Relaxed structures: Fm-3m Ag(111) on F-43m ScNiSb(110)

11 cells of Ag(111) on 3 of ScNiSb(110), with [21-3] along [1-1-2]; the film is strained by +2.4% and −4.0% in the plane and +0.8% along its normal. The learned potential PET-MAD placed the film on the substrate, for up to three pairs of terminations. DFT then relaxed up to 6 Å on each side of the interface, with the rest of the substrate held and the rest of the film rigid, and the same atoms of each slab alone.

The interface (Ag55Ni33Sb33Sc33), relaxed in r2SCAN+rVV10:
154
Lattice="4.2891 6.0657 0 -8.5783 6.0657 0 0 0 48" pbc="T T F"
Sb 0 3.015 7.277
Sb -4.289 9.081 7.277
Sb 0 9.081 7.277
Sc -4.288 6.031 7.479
Sc 0.001 6.031 7.479
Sc -4.288 12.096 7.479
Ni -2.145 4.454 7.579
Ni 2.144 4.454 7.579
Ni -2.145 10.52 7.579
Sc -2.142 3.027 9.529
Sc -6.431 9.093 9.529
Sc -2.142 9.093 9.529
Ni 0 1.508 9.574
Sb -6.434 6.076 9.559
Sb -2.145 6.076 9.559
Sb 2.144 6.076 9.559
Ni -4.289 7.574 9.574
Ni 0 7.574 9.574
Sc 0.002 0.001 11.694
Sb -4.29 3.034 11.692
Sb -0.001 3.034 11.692
Ni -2.145 4.547 11.694
Ni 2.144 4.547 11.694
Sc -4.287 6.067 11.694
Sc 0.002 6.067 11.694
Sb -4.29 9.1 11.692
Ni -2.145 10.612 11.694
Ni 0 1.516 13.82
Sc -2.145 3.033 13.82
Sc 2.145 3.033 13.82
Sb -6.434 6.066 13.82
Sb -2.145 6.066 13.82
Sb 2.145 6.066 13.82
Ni -4.289 7.582 13.82
Ni 0 7.582 13.82
Sc -2.145 9.099 13.82
Sc 0 0 15.964
Sb -4.289 3.033 15.964
Sb 0 3.033 15.964
Ni -6.434 4.549 15.964
Ni -2.145 4.549 15.964
Ni 2.145 4.549 15.964
Sc -4.289 6.066 15.964
Sc 0 6.066 15.964
Sb -4.289 9.099 15.964
Ni 0 1.516 18.109
Sc -2.145 3.033 18.109
Sc 2.145 3.033 18.109
Sb -6.434 6.066 18.109
Sb -2.145 6.066 18.109
Sb 2.145 6.066 18.109
Ni -4.289 7.582 18.109
Ni 0 7.582 18.109
Sc -2.145 9.099 18.109
Sc 0 0 20.254
Sb -4.289 3.033 20.254
Sb 0 3.033 20.254
Ni -6.434 4.549 20.254
Ni -2.145 4.549 20.254
Ni 2.145 4.549 20.254
Sc -4.289 6.066 20.254
Sc 0 6.066 20.254
Sb -4.289 9.099 20.254
Ni 0 1.516 22.398
Sc -2.145 3.033 22.398
Sc 2.145 3.033 22.398
Sb -6.434 6.066 22.398
Sb -2.145 6.066 22.398
Sb 2.145 6.066 22.398
Ni -4.289 7.582 22.398
Ni 0 7.582 22.398
Sc -2.145 9.099 22.398
Sb -0.001 3.022 24.538
Ni -2.14 4.546 24.537
Ni 2.144 4.545 24.54
Ni -6.43 4.551 24.522
Sc -4.282 6.053 24.532
Sc 0.002 6.05 24.539
Sb -4.289 9.096 24.527
Sb 0.004 9.091 24.528
Sc -4.295 12.118 24.534
Ni 0.008 7.549 26.649
Ni -4.278 7.554 26.628
Sc -2.134 9.102 26.649
Ni -0.007 1.48 26.654
Sc -2.158 3.03 26.677
Sb -6.438 6.079 26.652
Sb -2.131 6.059 26.689
Sb 2.143 6.051 26.7
Sc -6.424 9.094 26.684
Sb -0.024 3.042 28.733
Ni -6.415 4.583 28.711
Sc -4.292 6.046 28.743
Sb -4.299 3.054 28.77
Ni -2.159 4.549 28.839
Ni 2.149 4.518 28.834
Sc 0.003 6.063 28.821
Sb -4.23 9.076 28.763
Sc -4.294 12.073 28.797
Ag -1.89 2.523 30.994
Ag -5.849 6.89 31.117
Ag -3.109 7.467 31.134
Ag 1.651 5.847 31.19
Ag 0.855 3.097 31.316
Ag -3.853 4.707 31.264
Ag -1.188 5.303 31.28
Ag -0.34 7.969 31.267
Ag -5.051 9.766 31.295
Ag -2.321 10.277 31.269
Ag 0.037 0.384 31.481
Ag -3.44 3.146 33.596
Ag -0.73 3.703 33.611
Ag 2.012 4.284 33.631
Ag -5.391 5.361 33.607
Ag -2.682 5.923 33.624
Ag 0.06 6.452 33.616
Ag 2.76 7.071 33.647
Ag -4.606 8.107 33.567
Ag -1.882 8.662 33.594
Ag -7.315 7.6 33.674
Ag -3.826 10.851 33.688
Ag -0.284 2.149 35.985
Ag -4.963 3.803 35.985
Ag -2.233 4.355 35.985
Ag 0.496 4.906 35.985
Ag 3.226 5.458 35.985
Ag -6.912 6.009 35.985
Ag -4.183 6.561 35.985
Ag -1.454 7.112 35.985
Ag 1.276 7.663 35.985
Ag -6.133 8.766 35.985
Ag -3.403 9.318 35.985
Ag 0.133 0.565 38.343
Ag -1.817 2.771 38.343
Ag 0.912 3.322 38.343
Ag -3.767 4.976 38.343
Ag -1.037 5.528 38.343
Ag 1.692 6.079 38.343
Ag -5.716 7.182 38.343
Ag -2.987 7.734 38.343
Ag -0.257 8.285 38.343
Ag -4.936 9.939 38.343
Ag -2.207 10.491 38.343
Ag -1.41 1.182 40.726
Ag -3.36 3.387 40.726
Ag -0.63 3.939 40.726
Ag 2.099 4.49 40.726
Ag -5.309 5.593 40.726
Ag -2.58 6.145 40.726
Ag 0.15 6.696 40.726
Ag -7.259 7.799 40.726
Ag -4.53 8.35 40.726
Ag -1.8 8.902 40.726
Ag -3.75 11.107 40.726

The strained slab of Fm-3m Ag(111) alone (Ag55), relaxed in r2SCAN+rVV10:
55
Lattice="4.2891 6.0657 0 -8.5783 6.0657 0 0 0 23.04" pbc="T T F"
Ag 0.037 0.317 6.786
Ag -1.914 2.525 6.782
Ag 0.816 3.075 6.781
Ag -3.864 4.73 6.779
Ag -1.134 5.281 6.78
Ag 1.596 5.834 6.782
Ag -5.812 6.936 6.782
Ag -3.083 7.487 6.782
Ag -0.354 8.039 6.781
Ag -5.033 9.692 6.781
Ag -2.305 10.244 6.783
Ag -3.449 3.144 9.16
Ag -0.718 3.695 9.16
Ag 2.011 4.247 9.159
Ag -5.399 5.349 9.16
Ag -2.67 5.9 9.159
Ag 0.061 6.45 9.161
Ag 2.791 7.004 9.16
Ag -7.347 7.553 9.16
Ag -4.618 8.105 9.16
Ag -1.888 8.657 9.162
Ag -3.839 10.861 9.163
Ag -0.301 2.113 11.52
Ag -4.98 3.767 11.52
Ag -2.251 4.319 11.52
Ag 0.479 4.87 11.52
Ag 3.208 5.422 11.52
Ag -6.93 5.973 11.52
Ag -4.2 6.525 11.52
Ag -1.471 7.076 11.52
Ag 1.259 7.628 11.52
Ag -6.15 8.73 11.52
Ag -3.421 9.282 11.52
Ag 0.115 0.529 13.878
Ag -1.834 2.735 13.878
Ag 0.895 3.286 13.878
Ag -3.784 4.941 13.878
Ag -1.055 5.492 13.878
Ag 1.675 6.043 13.878
Ag -5.734 7.146 13.878
Ag -3.004 7.698 13.878
Ag -0.275 8.249 13.878
Ag -4.954 9.903 13.878
Ag -2.224 10.455 13.878
Ag -1.428 1.146 16.261
Ag -3.377 3.351 16.261
Ag -0.648 3.903 16.261
Ag 2.082 4.454 16.261
Ag -5.327 5.557 16.261
Ag -2.597 6.109 16.261
Ag 0.132 6.66 16.261
Ag -7.276 7.763 16.261
Ag -4.547 8.314 16.261
Ag -1.818 8.866 16.261
Ag -3.767 11.072 16.261
